Relaxed point defects in Ca8Si8Ba5Sr3 (P4mm)

Each is one defect in a periodic cell, named by the atoms that it adds and removes. Nearby atoms may have rearranged, and its site needn't be the most stable one. Unless it was free, the lattice is the bulk crystal's, which may come from another functional.

One Sr vacancy (Ba10Ca16Si16Sr5, charge -2), relaxed in r2SCAN+rVV10:
47
Lattice="0 9.9835 -7.8175 9.9835 0 -7.8175 -9.9835 0 -7.8175" pbc="T T T"
Ba -0.091 9.972 -20.59
Ba 2.69 7.641 -18.635
Ba -2.518 7.472 -18.404
Si 0.002 4.994 -17.465
Ca -0.047 2.53 -15.688
Ca -2.482 4.938 -15.695
Ca 2.486 5.048 -15.696
Ca 0.051 7.458 -15.684
Ca 4.996 7.499 -15.623
Ca -4.988 7.521 -15.428
Si 2.358 2.672 -13.992
Si -7.612 7.317 -13.982
Si -2.355 7.316 -13.991
Si -2.542 2.507 -13.874
Si 2.545 7.481 -13.876
Si 7.447 7.483 -13.875
Sr -5.003 4.86 -12.823
Sr 0.003 4.994 -12.822
Sr 5.002 5.13 -12.821
Sr 4.993 9.98 -12.812
Ba 7.296 2.347 -10.81
Ba 2.689 2.356 -10.824
Ba -2.679 7.626 -10.819
Ba -7.454 2.51 -10.59
Ba -2.528 2.489 -10.594
Ba 2.534 7.498 -10.608
Si -4.991 4.988 -9.605
Si 0.001 4.994 -9.637
Si 4.994 4.998 -9.605
Si -4.99 0.001 -9.531
Si -0.015 0.003 -9.485
Si 0.025 9.981 -9.484
Si 4.993 0.001 -9.442
Ca 0.046 2.531 -7.873
Ca 2.486 4.943 -7.886
Ca -2.483 5.043 -7.885
Ca -0.042 7.455 -7.869
Ca 2.51 0.004 -7.789
Ca 7.477 0 -7.794
Ca 4.991 2.487 -7.805
Ca -7.437 0.002 -7.607
Ca -2.54 0 -7.611
Ca -4.991 2.465 -7.609
Si -2.366 2.669 -6.163
Si 2.537 2.508 -6.058
Ba 0.099 0.02 -4.96
Sr 0.007 4.992 -5.006

One interstitial Si atom (Ba10Ca16Si17Sr6, charge +2), relaxed in r2SCAN+rVV10:
49
Lattice="0 9.9835 -7.8175 9.9835 0 -7.8175 -9.9835 0 -7.8175" pbc="T T T"
Ba 2.392 7.389 -18.395
Ba -2.365 7.56 -18.416
Si -4.967 9.872 -17.49
Si 0.062 5.003 -17.352
Si -0.06 9.962 -17.262
Ca 0.062 2.505 -15.682
Ca -4.977 7.419 -15.681
Ca 4.986 7.534 -15.674
Ca -7.383 9.912 -15.675
Ca -2.464 4.987 -15.632
Ca 2.594 5.005 -15.584
Ca -2.594 9.945 -15.597
Ca 0.011 7.478 -15.526
Si 2.828 2.431 -13.984
Si -2.384 2.553 -13.909
Si 2.533 7.473 -13.862
Si 7.469 7.46 -13.86
Si -7.443 7.464 -13.849
Si -2.519 7.462 -13.85
Si 5.005 2.491 -13.054
Sr -4.954 5.037 -12.809
Sr 4.957 9.913 -12.796
Ba 0.109 0.053 -12.728
Sr -0.103 5.041 -12.72
Sr 5.057 5.55 -12.634
Sr -5.041 9.41 -12.616
Ba -7.509 2.528 -10.73
Ba -2.466 2.47 -10.734
Ba 7.25 2.488 -10.625
Ba 2.753 2.561 -10.628
Ba -2.431 7.479 -10.581
Ba 2.411 7.463 -10.604
Si -5.004 5.083 -9.665
Si 5.01 0.05 -9.457
Si 4.99 4.948 -9.48
Si -0.041 5.006 -9.528
Si 0.047 9.966 -9.431
Ca -4.981 2.486 -8.226
Ca -0.052 2.507 -7.872
Ca 2.467 0.018 -7.796
Ca -2.577 5.035 -7.846
Ca 2.469 4.982 -7.766
Ca 7.528 0.02 -7.736
Ca 0.006 7.478 -7.716
Ca 4.997 2.504 -7.623
Si -2.799 2.533 -6.165
Si 2.388 2.512 -6.095
Ba -0.006 0.009 -4.893
Sr -0.022 4.992 -4.923

One interstitial Si atom (Ba10Ca16Si17Sr6, charge -2), relaxed in r2SCAN+rVV10:
49
Lattice="0 9.9835 -7.8175 9.9835 0 -7.8175 -9.9835 0 -7.8175" pbc="T T T"
Ba -2.443 7.452 -18.583
Ba 2.211 7.613 -18.544
Si -0.051 5.108 -17.505
Si -0.055 9.935 -17.325
Si 4.974 9.972 -17.198
Ca -0.079 2.537 -15.95
Ca 2.479 5.12 -15.903
Ca -4.97 7.47 -15.771
Ca -2.51 4.965 -15.723
Ca 5.023 7.443 -15.714
Ca 7.553 9.979 -15.675
Ca -0.054 7.501 -15.558
Ca 2.493 9.933 -15.567
Si 2.231 2.868 -14.129
Si -2.443 2.528 -13.958
Si 7.501 7.509 -13.976
Si -7.352 7.314 -13.926
Si -2.539 7.39 -13.923
Si 2.522 7.427 -13.938
Si 3.835 1.563 -13.076
Sr 0.049 4.911 -12.886
Sr 4.648 4.935 -12.871
Sr -5.043 5.016 -12.86
Sr 5.115 9.82 -12.929
Ba 0.201 0.319 -12.838
Sr -4.907 9.043 -12.435
Ba 6.885 2.419 -10.953
Ba -7.276 2.428 -10.678
Ba -2.555 2.492 -10.697
Ba 2.475 7.59 -10.673
Ba -2.209 7.361 -10.627
Ba 2.555 2.435 -10.508
Si -4.97 0.025 -9.701
Si -4.913 4.971 -9.662
Si 0.031 5.047 -9.64
Si 4.979 4.966 -9.641
Si 0.139 9.891 -9.481
Ca 0.049 2.515 -7.973
Ca 2.519 4.955 -7.897
Ca -2.461 5.025 -7.81
Ca -2.586 0.014 -7.733
Ca -4.917 2.49 -7.714
Ca 5.023 2.476 -7.718
Ca 0.109 7.48 -7.681
Ca -7.29 0.07 -7.604
Si -2.262 2.616 -6.222
Si 2.498 2.511 -6.119
Sr 0.002 4.809 -5.013
Ba -0.022 0.233 -4.94

One interstitial Si atom (Ba10Ca16Si17Sr6, charge -1, atomic moments summing to 0.4 μB), loosely relaxed in r2SCAN+rVV10:
49
Lattice="0 9.9835 -7.8175 9.9835 0 -7.8175 -9.9835 0 -7.8175" pbc="T T T"
Ba -2.472 7.441 -18.541
Ba 2.217 7.478 -18.493
Si -0.051 5.057 -17.476
Si -0.068 9.922 -17.325
Ca -0.039 2.511 -15.875
Ca 2.476 5.054 -15.83
Ca -4.98 7.469 -15.755
Ca -2.507 4.948 -15.687
Ca 4.994 7.465 -15.726
Ca 7.531 9.972 -15.717
Ca -0.06 7.482 -15.559
Ca 2.467 9.94 -15.584
Si -2.455 2.492 -13.963
Si 2.286 2.761 -14.012
Si 7.481 7.514 -13.962
Si -7.371 7.385 -13.894
Si -2.545 7.399 -13.91
Si 2.516 7.411 -13.943
Si 4.28 1.829 -13.173
Sr 0.1 4.934 -12.858
Sr -5.046 5.01 -12.853
Sr 4.794 5.042 -12.862
Sr 5.109 9.854 -12.928
Ba 0.012 0.169 -12.821
Sr -4.917 9.06 -12.422
Ba 6.948 2.445 -10.887
Ba -7.372 2.391 -10.724
Ba -2.512 2.523 -10.736
Ba 2.497 7.597 -10.671
Ba 2.608 2.427 -10.596
Ba -2.225 7.342 -10.639
Si -4.974 0.007 -9.729
Si -4.949 5.021 -9.685
Si 0.023 5.034 -9.624
Si 4.971 4.971 -9.607
Si 0.148 9.903 -9.479
Si 4.949 0.008 -9.399
Ca -4.89 2.53 -7.985
Ca 0.013 2.501 -7.965
Ca 2.497 4.975 -7.868
Ca -2.47 5.047 -7.828
Ca -2.621 0.016 -7.741
Ca 4.988 2.485 -7.717
Ca 0.102 7.49 -7.701
Ca -7.25 0.102 -7.583
Si -2.369 2.619 -6.216
Si 2.455 2.519 -6.132
Sr -0.049 4.791 -5.006
Ba -0.075 0.164 -4.94

One interstitial Ba atom (Ba11Ca16Si16Sr6, charge +2), relaxed in r2SCAN+rVV10:
49
Lattice="0 9.9835 -7.8175 9.9835 0 -7.8175 -9.9835 0 -7.8175" pbc="T T T"
Ba -2.612 7.487 -18.55
Ba 1.877 7.535 -18.5
Si 4.978 9.939 -17.534
Si -0.126 5.042 -17.435
Ca 2.484 5.096 -15.824
Ca 7.478 9.975 -15.786
Ca -0.028 2.563 -15.669
Ca -4.991 7.525 -15.663
Ca 4.989 7.515 -15.744
Ca 2.493 9.953 -15.711
Ca -2.573 5.033 -15.57
Ca -0.105 7.542 -15.577
Si -2.596 2.445 -14.006
Si 2.512 2.711 -14.014
Si 2.492 7.478 -13.991
Si 7.492 7.525 -13.996
Si -7.416 7.457 -13.878
Si -2.559 7.582 -13.88
Ba -0.162 0.12 -12.862
Sr -5.104 4.36 -12.945
Sr 0.234 5.048 -12.888
Sr 4.916 5.116 -12.906
Sr -4.989 7.519 -11.827
Ba -7.573 2.461 -10.708
Ba 2.412 2.532 -10.722
Ba -2.406 2.658 -10.743
Ba 7.529 2.705 -10.702
Ba -1.879 7.524 -10.674
Ba 2.598 7.6 -10.722
Si -4.987 5.093 -9.805
Si 5.009 5.017 -9.668
Si -0.068 0.046 -9.555
Si -5.016 0.072 -9.647
Si 0.104 5.044 -9.646
Ca 4.98 2.443 -8.056
Ca -4.984 2.66 -8.046
Ca -2.552 0.091 -7.898
Ca 0.014 2.559 -7.887
Ca 2.56 5.02 -7.876
Ca -2.485 5.116 -7.934
Ca -7.425 0.07 -7.769
Ca 0.105 7.529 -7.75
Si 2.523 2.463 -6.195
Si -2.479 2.699 -6.199
Sr 5.049 0.038 -5.078
Ba -4.919 0.702 -5.087
Sr -0.057 4.987 -5.08
Ba 0.007 0.146 -5.047
Si 0.105 0.045 -1.702

Si in place of one Ba atom (Ba9Ca16Si17Sr6, charge +2), loosely relaxed in r2SCAN+rVV10:
48
Lattice="0 9.9835 -7.8175 9.9835 0 -7.8175 -9.9835 0 -7.8175" pbc="T T T"
Ba -2.488 7.701 -18.57
Ba 2.49 7.141 -18.487
Si 0.023 4.859 -17.351
Si -0.237 9.827 -17.254
Si 5.196 9.807 -17.329
Ca 2.491 9.966 -16.032
Ca -2.618 4.913 -15.852
Ca -7.495 9.921 -15.712
Ca -0.084 2.476 -15.588
Ca -0.059 7.396 -15.624
Ca 5.051 7.384 -15.633
Ca -5.065 7.503 -15.593
Ca 2.505 5.014 -15.417
Ca -2.584 9.912 -15.432
Ca 7.549 9.884 -15.417
Si 2.515 7.631 -14.055
Si -2.632 2.543 -13.975
Si -2.582 7.234 -13.977
Si 7.573 7.211 -13.973
Si -7.445 7.599 -13.857
Si 2.608 2.977 -13.105
Sr -0.243 4.952 -12.87
Sr -4.794 4.879 -12.796
Sr 5.283 4.969 -12.841
Ba 0.405 0.35 -12.468
Si 2.534 3.991 -10.824
Ba 2.526 7.524 -10.823
Ba -2.644 2.219 -10.705
Ba 7.535 2.195 -10.696
Ba -7.468 2.578 -10.705
Ba -2.502 7.628 -10.733
Si 0.428 4.852 -9.809
Si 4.606 4.91 -9.777
Si -5.054 0.011 -9.585
Si -5.007 4.861 -9.551
Si 0.009 9.967 -9.496
Ca 0.139 2.407 -8.019
Ca 4.851 2.41 -8.039
Ca -2.383 4.894 -8.034
Ca -4.961 2.503 -7.683
Ca 0.093 7.499 -7.72
Ca 2.5 4.972 -7.623
Si 2.528 2.419 -6.106
Si -2.408 2.557 -6.147
Sr 4.716 0.074 -5.153
Ba 0.208 0.033 -5.091
Sr -0.246 4.869 -4.933
Sr -5.338 0.184 -4.692

Si in place of one Ba atom (Ba9Ca16Si17Sr6, charge -2), loosely relaxed in r2SCAN+rVV10:
48
Lattice="0 9.9835 -7.8175 9.9835 0 -7.8175 -9.9835 0 -7.8175" pbc="T T T"
Ba -2.253 7.732 -18.609
Ba 2.284 7.785 -18.633
Si 0.001 4.972 -17.384
Si 0.014 9.982 -17.097
Ca 2.526 5.003 -15.798
Ca 4.892 7.512 -15.779
Ca -4.874 7.425 -15.658
Ca 0.012 7.449 -15.575
Ca -2.436 4.885 -15.538
Ca 0.001 2.175 -15.272
Si -2.7 2.214 -14.059
Si 7.286 7.787 -14.062
Si 2.679 2.708 -13.953
Si -7.301 7.282 -13.958
Si -2.472 7.414 -13.873
Si 2.536 7.425 -13.848
Si -1.688 0.01 -13.302
Sr -5.139 4.936 -12.782
Sr 0.381 5.106 -12.764
Sr 4.826 5.067 -12.786
Sr 5.079 9.982 -12.819
Ba 2.265 2.175 -10.82
Ba -2.269 2.268 -10.795
Ba 7.565 2.803 -10.674
Ba -2.39 7.206 -10.666
Ba -7.427 2.335 -10.54
Ba 2.539 7.641 -10.528
Si 4.786 0.006 -9.678
Si -4.899 5.003 -9.595
Si -0.002 5.012 -9.576
Si 5.086 5.001 -9.61
Si -4.962 0.008 -9.496
Ca 7.446 0.009 -8.322
Ca 4.892 2.489 -7.962
Ca 2.521 4.984 -7.979
Ca 0.004 2.539 -7.771
Ca -4.872 2.571 -7.836
Ca -2.469 0.002 -7.738
Ca 2.471 0.004 -7.654
Ca -2.438 5.109 -7.716
Ca -7.408 0.004 -7.487
Ca 0.006 7.822 -7.429
Si -2.467 2.571 -6.059
Si 2.532 2.57 -6.038
Ba -0.047 0.014 -4.976
Sr -4.707 0.004 -4.925
Sr 0.373 4.862 -4.943
Si 0.186 0.001 -1.753

Si in place of one Ba atom (Ba9Ca16Si17Sr6, charge -4), relaxed in r2SCAN+rVV10:
48
Lattice="0 9.9835 -7.8175 9.9835 0 -7.8175 -9.9835 0 -7.8175" pbc="T T T"
Ba -2.459 7.395 -18.604
Ba 2.492 7.491 -18.511
Si 0.078 4.927 -17.478
Si -4.951 9.939 -17.46
Si 5.106 9.859 -17.415
Si -0.062 9.757 -17.198
Ca 0.046 2.42 -15.778
Ca 2.62 4.963 -15.727
Ca -4.91 7.456 -15.68
Ca -7.423 9.862 -15.694
Ca -2.49 9.896 -15.695
Ca -2.423 4.974 -15.625
Ca 0.009 7.386 -15.633
Ca 4.992 7.439 -15.53
Si 2.565 2.408 -14.282
Si -2.503 2.53 -13.953
Si 2.468 7.449 -13.96
Si -7.312 7.345 -13.932
Si -2.487 7.426 -13.885
Si 7.453 7.668 -13.932
Sr -5.008 4.954 -12.956
Sr 0.023 4.981 -13.049
Ba 0.023 9.97 -12.896
Sr -4.929 9.927 -12.789
Ba 0.397 0.83 -12.341
Sr 3.844 4.092 -12.057
Ba 7.548 2.622 -10.777
Ba 2.336 7.36 -10.694
Ba -7.319 2.378 -10.631
Ba -2.37 2.799 -10.632
Si 1.084 3.788 -10.556
Ba -2.5 7.426 -10.587
Si -4.913 4.989 -9.652
Si 0.056 9.915 -9.584
Si 5.218 5.061 -9.483
Si -0.243 5.235 -9.227
Ca 2.538 4.855 -8.097
Ca 2.541 0.047 -7.97
Ca 0.126 2.455 -8.025
Ca 4.944 2.469 -8.041
Ca -4.884 2.476 -7.865
Ca 7.563 0.041 -7.832
Ca 0.033 7.61 -7.514
Ca -2.602 5.018 -7.411
Si -2.416 2.339 -6.146
Si 2.589 2.491 -6.087
Sr 0.378 4.819 -5.09
Sr 5.163 0.054 -5.008

Si in place of one Ba atom (Ba9Ca16Si17Sr6, charge +1, atomic moments summing to 0.3 μB), relaxed in r2SCAN+rVV10:
48
Lattice="0 9.9835 -7.8175 9.9835 0 -7.8175 -9.9835 0 -7.8175" pbc="T T T"
Ba 2.513 7.139 -18.488
Ba -2.524 7.7 -18.55
Si 0.024 4.865 -17.362
Si -0.248 9.826 -17.254
Si 5.209 9.802 -17.327
Ca 2.493 9.978 -16.05
Ca -2.62 4.908 -15.851
Ca -7.49 9.929 -15.695
Ca -0.054 2.493 -15.559
Ca -0.061 7.394 -15.634
Ca 5.064 7.386 -15.636
Ca -5.067 7.501 -15.598
Ca 2.51 5.027 -15.447
Ca -2.59 9.922 -15.426
Ca 7.552 9.898 -15.421
Si 2.517 7.636 -14.061
Si -2.628 2.542 -13.975
Si -2.576 7.238 -13.992
Si 7.57 7.224 -13.965
Si -7.459 7.574 -13.866
Si 2.593 2.954 -13.162
Sr -4.791 4.858 -12.819
Sr -0.197 4.943 -12.844
Sr 5.236 4.957 -12.818
Ba 0.419 0.327 -12.47
Ba 2.509 7.435 -10.815
Ba -2.491 7.623 -10.751
Ba -2.638 2.232 -10.699
Ba 7.578 2.219 -10.685
Ba -7.475 2.566 -10.685
Si 2.517 3.827 -10.69
Si 0.352 4.919 -9.776
Si 4.649 4.942 -9.76
Si -5.051 0.025 -9.576
Si -4.998 4.872 -9.571
Ca 0.168 2.425 -8.061
Ca 4.819 2.42 -8.096
Ca -2.379 4.895 -8.028
Ca 0.081 7.5 -7.755
Ca -4.978 2.517 -7.684
Ca 2.495 4.959 -7.64
Si 2.529 2.417 -6.102
Si -2.417 2.556 -6.138
Sr 4.708 0.071 -5.16
Ba 0.221 0.033 -5.084
Sr -0.248 4.891 -4.95
Sr -5.34 0.241 -4.685
Si 0.02 0.016 -1.673

Si in place of one Ba atom (Ba9Ca16Si17Sr6, charge -1, atomic moments summing to 0.3 μB), relaxed in r2SCAN+rVV10:
48
Lattice="0 9.9835 -7.8175 9.9835 0 -7.8175 -9.9835 0 -7.8175" pbc="T T T"
Ba -2.286 7.717 -18.587
Ba 2.267 7.803 -18.638
Si 0.01 4.969 -17.372
Ca 2.545 5.016 -15.794
Ca 4.903 7.517 -15.801
Ca -4.874 7.432 -15.652
Ca 0.029 7.452 -15.578
Ca -2.432 4.898 -15.538
Ca 0.037 2.253 -15.348
Si -2.645 2.178 -14.082
Si 7.32 7.823 -14.085
Si 2.665 2.705 -13.954
Si -7.307 7.283 -13.958
Si -2.456 7.414 -13.879
Si 2.572 7.44 -13.84
Si -1.892 0.003 -13.236
Sr -5.162 4.984 -12.763
Sr 4.814 5.03 -12.771
Sr 0.38 5.109 -12.758
Sr 4.935 9.965 -12.798
Ba 2.264 2.187 -10.818
Ba -2.306 2.283 -10.773
Ba 7.564 2.806 -10.677
Ba -2.395 7.207 -10.674
Ba -7.419 2.352 -10.53
Ba 2.54 7.611 -10.513
Si 4.793 0.008 -9.69
Si -4.877 4.992 -9.585
Si 0.01 5.024 -9.561
Si 5.102 4.998 -9.603
Si -4.956 0.008 -9.493
Si 0.199 9.978 -9.54
Si 0.009 0.002 -9.309
Ca 7.445 0.01 -8.346
Ca 4.91 2.477 -7.972
Ca 2.543 4.97 -7.97
Ca 0.02 2.54 -7.772
Ca -4.874 2.562 -7.824
Ca -2.461 0.005 -7.737
Ca 2.474 0.005 -7.683
Ca -2.433 5.094 -7.722
Ca -7.393 0.001 -7.499
Ca 0.035 7.743 -7.504
Si -2.448 2.576 -6.06
Si 2.566 2.553 -6.031
Sr -4.708 0.006 -4.928
Ba -0.048 0.018 -4.94
Sr 0.389 4.855 -4.929

Si in place of one Ba atom (Ba9Ca16Si17Sr6, charge -3, atomic moments summing to 0.3 μB), relaxed in r2SCAN+rVV10:
48
Lattice="0 9.9835 -7.8175 9.9835 0 -7.8175 -9.9835 0 -7.8175" pbc="T T T"
Ba -2.485 7.392 -18.62
Ba 2.547 7.504 -18.505
Si 0.069 4.955 -17.469
Si -4.969 9.94 -17.476
Si 5.103 9.853 -17.407
Si -0.068 9.83 -17.221
Ca 0.032 2.448 -15.77
Ca 2.595 4.973 -15.698
Ca 0.008 7.421 -15.656
Ca -7.43 9.87 -15.669
Ca -2.513 9.906 -15.685
Ca -2.422 4.99 -15.613
Ca -4.915 7.456 -15.628
Ca 5.001 7.442 -15.481
Si 2.54 2.408 -14.266
Si -2.51 2.529 -13.962
Si 2.438 7.446 -13.959
Si 7.522 7.656 -13.953
Si -7.346 7.34 -13.93
Si -2.47 7.442 -13.894
Sr -5.033 4.925 -12.945
Sr 0.023 4.997 -12.904
Ba 0.019 9.931 -12.862
Sr -4.945 9.963 -12.782
Ba 0.332 0.687 -12.454
Sr 3.854 4.013 -12.034
Ba 7.59 2.652 -10.766
Ba 2.58 7.503 -10.735
Ba -7.362 2.41 -10.634
Ba -2.396 2.729 -10.633
Ba -2.546 7.414 -10.614
Si 1.066 3.482 -10.483
Si -4.926 5.001 -9.643
Si 0.077 9.914 -9.58
Si 5.206 5.089 -9.497
Si -0.201 5.154 -9.397
Ca 4.953 2.486 -8.065
Ca 2.529 4.833 -8.128
Ca 2.535 0.092 -7.978
Ca 7.577 0.029 -7.861
Ca 0.075 2.448 -7.861
Ca -4.906 2.495 -7.868
Ca 0.054 7.562 -7.619
Ca -2.587 5.023 -7.469
Si -2.463 2.359 -6.135
Si 2.598 2.515 -6.076
Sr 5.205 0.151 -5.055
Sr 0.393 4.932 -5.029

Si in place of one Sr atom (Ba10Ca16Si17Sr5, charge -2), relaxed in r2SCAN+rVV10:
48
Lattice="0 9.9835 -7.8175 9.9835 0 -7.8175 -9.9835 0 -7.8175" pbc="T T T"
Ba 0.091 9.871 -20.58
Ba -2.754 7.228 -18.596
Ba 2.5 7.317 -18.35
Si 4.988 9.973 -17.409
Si -0.014 4.985 -17.314
Ca -7.507 9.971 -15.8
Ca -0.11 2.441 -15.642
Ca -2.525 4.989 -15.561
Ca -5.005 7.513 -15.578
Ca -0.108 7.541 -15.65
Ca 7.404 9.877 -15.545
Ca 2.43 4.992 -15.306
Ca 5.005 7.138 -15.258
Si 2.36 2.305 -13.978
Si 7.697 7.168 -14.047
Si 2.348 7.674 -13.98
Si -2.565 2.463 -13.871
Si -2.551 7.52 -13.869
Si -7.483 7.51 -13.847
Si 6.641 4.984 -13.309
Sr -4.935 4.98 -12.854
Sr -5.343 9.855 -12.781
Sr -0.325 5.006 -12.741
Ba 7.233 2.735 -10.784
Ba 2.737 2.838 -10.839
Ba 2.734 7.163 -10.834
Ba -2.594 2.249 -10.663
Ba -2.658 7.708 -10.658
Ba -7.477 2.696 -10.533
Si -5.1 5 -9.676
Si 0.216 4.98 -9.693
Si -4.99 0.016 -9.581
Si -0.116 0.008 -9.51
Si -0.126 9.958 -9.475
Si 4.985 4.994 -9.285
Ca -2.428 4.98 -8.31
Ca 2.48 0.01 -7.971
Ca 0.115 2.522 -7.952
Ca 0.111 7.437 -7.96
Ca 4.977 2.471 -7.771
Ca -2.573 0.098 -7.73
Ca 2.532 4.989 -7.657
Ca -4.97 2.842 -7.463
Si -2.284 2.792 -6.228
Si 2.504 2.466 -6.027
Sr 4.65 0.162 -4.95
Sr -0.092 4.986 -4.989
Ba 0.073 0.089 -4.915

Si in place of one Sr atom (Ba10Ca16Si17Sr5, charge -4), loosely relaxed in r2SCAN+rVV10:
48
Lattice="0 9.9835 -7.8175 9.9835 0 -7.8175 -9.9835 0 -7.8175" pbc="T T T"
Ba 2.48 7.52 -18.533
Ba -2.524 7.426 -18.396
Si 0.003 4.977 -17.518
Si -5.022 9.948 -17.444
Si -0.02 9.892 -17.316
Si 4.947 9.936 -16.946
Ca -0.061 2.518 -15.682
Ca -2.485 4.888 -15.669
Ca 2.461 5.008 -15.682
Ca 0.026 7.407 -15.641
Ca 4.964 7.4 -15.532
Ca 7.496 9.906 -15.549
Ca -2.626 9.951 -15.455
Ca 2.421 9.954 -15.477
Ca -4.977 7.529 -15.43
Ca -7.371 9.964 -15.332
Si -2.337 7.227 -14.05
Si 2.274 2.683 -14.032
Si -7.589 7.259 -13.951
Si -2.545 2.453 -13.874
Si 2.489 7.409 -13.87
Si 7.48 7.414 -13.857
Sr 5.003 9.916 -12.878
Sr 5.144 4.817 -12.8
Sr -5.162 4.905 -12.825
Ba -0.116 0.038 -12.745
Sr 0.012 4.987 -12.744
Ba -3.014 8.058 -11.056
Ba 3.168 2.043 -11.045
Ba -7.492 2.417 -10.591
Ba -2.635 2.513 -10.637
Ba 2.516 7.54 -10.644
Ba 7.437 2.458 -10.526
Si -5.061 4.98 -9.649
Si -0.025 4.992 -9.609
Si 5.01 4.979 -9.577
Si 0.059 9.97 -9.456
Ca 0.06 2.487 -8.034
Ca 2.47 4.915 -7.983
Ca -2.522 5.084 -8.019
Ca -0.037 7.444 -7.892
Ca 4.933 2.481 -7.694
Ca -5.034 2.388 -7.618
Si -2.364 2.709 -6.216
Si 2.441 2.541 -6.047
Si -3.862 1.151 -5.149
Sr -0.01 4.932 -5.095
Ba -0.256 0.164 -4.952

Si in place of one Sr atom (Ba10Ca16Si17Sr5, charge -3, atomic moments summing to 0.3 μB), relaxed in r2SCAN+rVV10:
48
Lattice="0 9.9835 -7.8175 9.9835 0 -7.8175 -9.9835 0 -7.8175" pbc="T T T"
Ba 2.542 7.599 -18.565
Ba -2.532 7.338 -18.436
Si -0.016 4.969 -17.504
Si -5.037 9.955 -17.452
Si 0.071 9.913 -17.334
Si 4.946 9.962 -17.028
Ca -0.057 2.533 -15.671
Ca -2.505 4.927 -15.651
Ca 2.475 4.991 -15.734
Ca 0.076 7.405 -15.668
Ca -2.523 9.924 -15.691
Ca 4.969 7.427 -15.6
Ca 7.477 9.935 -15.567
Ca 2.46 9.953 -15.453
Ca -4.967 7.627 -15.363
Ca -7.424 9.969 -15.314
Si 2.305 2.695 -13.988
Si -7.604 7.262 -13.956
Si -2.293 7.299 -14.048
Si -2.547 2.478 -13.88
Si 7.44 7.418 -13.871
Si 2.533 7.377 -13.848
Sr 5.027 9.895 -12.862
Sr -5.204 4.921 -12.822
Sr 4.875 5.058 -12.795
Ba -0.202 0.054 -12.747
Sr 0.045 5.014 -12.747
Ba -2.917 7.951 -10.989
Ba 2.948 2.108 -10.911
Ba -7.475 2.39 -10.579
Ba 7.36 2.469 -10.609
Ba -2.664 2.611 -10.65
Ba 2.473 7.612 -10.587
Si -5.038 4.971 -9.641
Si -0.052 4.982 -9.594
Si 5.006 4.984 -9.587
Si 0.045 9.971 -9.434
Ca 0.059 2.493 -7.997
Ca 2.477 4.943 -7.989
Ca -2.544 5.027 -7.929
Ca -0.071 7.433 -7.857
Ca 4.944 2.486 -7.718
Ca -5.013 2.316 -7.545
Si -2.381 2.593 -6.185
Si 2.453 2.553 -6.052
Si -3.657 0.769 -5.262
Sr 0.052 4.907 -5.058
Ba -0.192 0.112 -4.951

Si in place of one Ca atom (Ba10Ca15Si17Sr6, charge -2), relaxed in r2SCAN+rVV10:
48
Lattice="0 9.9835 -7.8175 9.9835 0 -7.8175 -9.9835 0 -7.8175" pbc="T T T"
Ba 2.558 7.16 -18.542
Ba -2.494 7.537 -18.466
Si -0.271 4.972 -17.797
Si 4.956 9.88 -17.399
Si -0.008 9.887 -17.271
Ca -2.521 4.964 -15.818
Ca 0.186 7.117 -15.721
Ca 2.51 9.847 -15.695
Ca 0.19 2.854 -15.635
Ca 4.786 7.096 -15.627
Ca -4.973 7.548 -15.571
Ca 7.46 9.969 -15.62
Si 2.543 4.981 -14.712
Si -2.454 2.54 -13.989
Si -2.38 7.379 -14.016
Si 7.393 7.435 -13.978
Si -7.504 7.634 -13.96
Si 2.539 2.638 -13.747
Si 2.441 7.308 -13.746
Sr -4.7 4.899 -13.027
Ba 0.035 0.059 -12.781
Ba 0.157 9.771 -12.775
Sr 4.944 9.943 -12.811
Sr 5.137 4.89 -12.694
Sr -0.092 5.077 -12.7
Ba -2.521 2.447 -10.666
Ba 7.648 2.378 -10.717
Ba -7.51 2.837 -10.713
Ba -2.666 7.575 -10.74
Ba 2.441 2.583 -10.513
Ba 2.588 7.401 -10.523
Si -4.71 5.006 -9.998
Si -4.994 0.087 -9.564
Si 0.098 4.972 -9.487
Si 4.892 5.012 -9.492
Ca -2.479 5.014 -7.998
Ca -7.473 0.129 -7.884
Ca 5.007 2.436 -7.881
Ca -5.19 2.886 -7.89
Ca -0.013 7.546 -7.876
Ca -2.514 0.003 -7.752
Ca -0.011 2.436 -7.756
Ca 2.498 4.993 -7.634
Si -2.639 2.591 -6.175
Si 2.56 2.349 -6.138
Sr -0.298 5.065 -5.182
Sr -5.149 0.254 -4.986
Si 0.012 0.127 -1.649

Si in place of one Ca atom (Ba10Ca15Si17Sr6, charge -1, atomic moments summing to 0.4 μB), relaxed in r2SCAN+rVV10:
48
Lattice="0 9.9835 -7.8175 9.9835 0 -7.8175 -9.9835 0 -7.8175" pbc="T T T"
Ba 2.55 7.187 -18.52
Ba -2.515 7.542 -18.469
Si -0.226 4.965 -17.732
Si 4.959 9.883 -17.401
Si -0.004 9.904 -17.284
Ca -2.536 4.969 -15.79
Ca 0.131 7.17 -15.724
Ca 2.509 9.865 -15.704
Ca 0.138 2.803 -15.636
Ca 4.838 7.163 -15.625
Ca -4.982 7.542 -15.574
Ca 7.464 9.974 -15.63
Si 2.549 4.975 -14.747
Si -2.479 2.538 -13.971
Si -2.404 7.392 -13.992
Si 7.418 7.444 -13.967
Si -7.503 7.627 -13.951
Si 2.534 2.7 -13.819
Si 2.429 7.235 -13.819
Sr -4.727 4.902 -12.992
Ba 0.011 0.024 -12.787
Ba 0.132 9.788 -12.772
Sr 5.149 4.897 -12.716
Sr -0.106 5.062 -12.72
Ba -2.496 2.438 -10.654
Ba 7.622 2.398 -10.704
Ba -7.512 2.809 -10.691
Ba -2.643 7.561 -10.714
Ba 2.435 2.577 -10.557
Ba 2.599 7.406 -10.567
Si -4.767 5.015 -9.926
Si -4.996 0.079 -9.57
Si 0.088 4.967 -9.509
Si 4.898 5.018 -9.519
Ca -2.471 5.009 -7.964
Ca -7.475 0.111 -7.892
Ca 4.998 2.445 -7.892
Ca -5.136 2.818 -7.891
Ca -0.004 7.54 -7.883
Ca -2.509 0 -7.757
Ca -0.004 2.441 -7.754
Ca 2.5 4.992 -7.645
Si -2.618 2.575 -6.157
Si 2.562 2.352 -6.131
Sr -0.278 5.068 -5.143
Sr 4.985 0.028 -4.992
Sr -5.099 0.208 -4.978
Si 0.009 0.122 -1.66
